Relaxed point defects in LaInO3 (Pnma)

Each is one defect in a periodic cell, named by the atoms that it adds and removes. Nearby atoms may have rearranged, and its site needn't be the most stable one. Unless it was free, the lattice is the bulk crystal's, which may come from another functional.

One O vacancy (In16La16O47), relaxed in r2SCAN:
79
Lattice="0 0 11.4697 -5.9498 8.25 5.7348 0 -16.4999 -11.4697" pbc="T T T"
O -0.232 -14.422 -9.25
O -1.181 -12.843 -6.881
O -2.698 -10.315 -6.396
La -0.314 -10.309 -5.662
In -2.963 -8.251 -5.729
O -4.729 -8.738 -4.579
O -1.77 -11.931 -4.022
O -1.774 -8.778 -4.008
O -0.257 -6.174 -3.535
O -0.257 -14.445 -3.435
La -3.269 -10.4 -2.997
In -0.001 -8.251 -2.878
La -2.573 -6.082 -2.814
In -5.748 -8.181 -2.726
O -4.143 -4.61 -1.763
O -1.217 -7.714 -1.186
O -1.185 -12.877 -1.119
O -1.188 -4.635 -1.137
O -2.72 -10.334 -0.685
O -2.716 -2.055 -0.63
In -3.141 -8.222 -0.205
La -5.721 -6.09 0.026
In -2.979 -4.116 -0.001
In -2.962 0.004 0.029
La -0.363 -10.27 0.099
La -0.32 -2.017 0.154
O -3.304 -6.166 0.624
O -4.796 -3.65 1.115
O -4.753 -0.499 1.134
O -4.79 -8.76 1.162
O -1.835 -8.68 1.646
O -1.781 -11.838 1.724
O -1.795 -3.612 1.738
O -1.744 -0.445 1.8
O -0.279 -6.176 2.213
La -3.27 -10.245 2.738
In -0.022 -8.24 2.844
La -3.262 -2.022 2.791
La -2.681 -6.212 2.909
In -5.937 -4.103 2.903
In -0.011 -4.132 2.869
In -5.908 4.147 2.884
La -2.615 2.007 2.958
O -5.676 -2.055 3.53
O -4.148 -7.762 4.002
O -4.142 -4.629 3.991
O -4.146 0.463 3.99
O -4.162 3.558 3.999
O -1.185 -7.764 4.591
O -1.173 -4.609 4.625
O -1.171 0.528 4.652
O -2.683 -2.053 5.1
La -5.62 -6.188 5.647
La -5.634 2.046 5.636
In -2.975 -4.115 5.727
In -2.99 4.128 5.699
La -0.307 -2.067 5.813
In -2.971 0.004 5.751
O -3.221 -6.182 6.393
O -3.218 2.068 6.391
O -4.765 -3.602 6.843
O -4.785 -0.457 6.846
O -4.761 4.62 6.862
O -1.81 -3.673 7.518
O -1.809 -0.488 7.509
La -3.304 -2.058 8.525
In -5.943 -4.117 8.582
In -0.01 -0.029 8.637
La -2.66 2.048 8.704
O -5.699 -2.048 9.223
O -5.669 6.169 9.25
O -4.162 0.484 9.737
O -4.156 3.619 9.727
O -1.168 0.472 10.384
La -5.628 2.059 11.359
In -2.973 4.12 11.478
O -3.239 2.065 12.125
O -4.76 4.641 12.602
O -5.66 6.18 15.039
